Relaxed crystal structures

CaZn2Te3 (Cc), relaxed in r2SCAN+rVV10:
{"group": "Cc", "cell": {"a": 7.77, "b": 14.014, "c": 7.537, "beta": 108.29}, "sites": [["Ca", "4a", 0, 0.0883, 0], ["Zn", "4a", -0.0034, 0.2597, 0.4644], ["Zn", "4a", 0.01, 0.4178, -0.0341], ["Te", "4a", 0.3631, 0.394, 0.0781], ["Te", "4a", 0.3554, 0.225, 0.5938], ["Te", "4a", 0.4115, 0.0786, 0.0975]]}
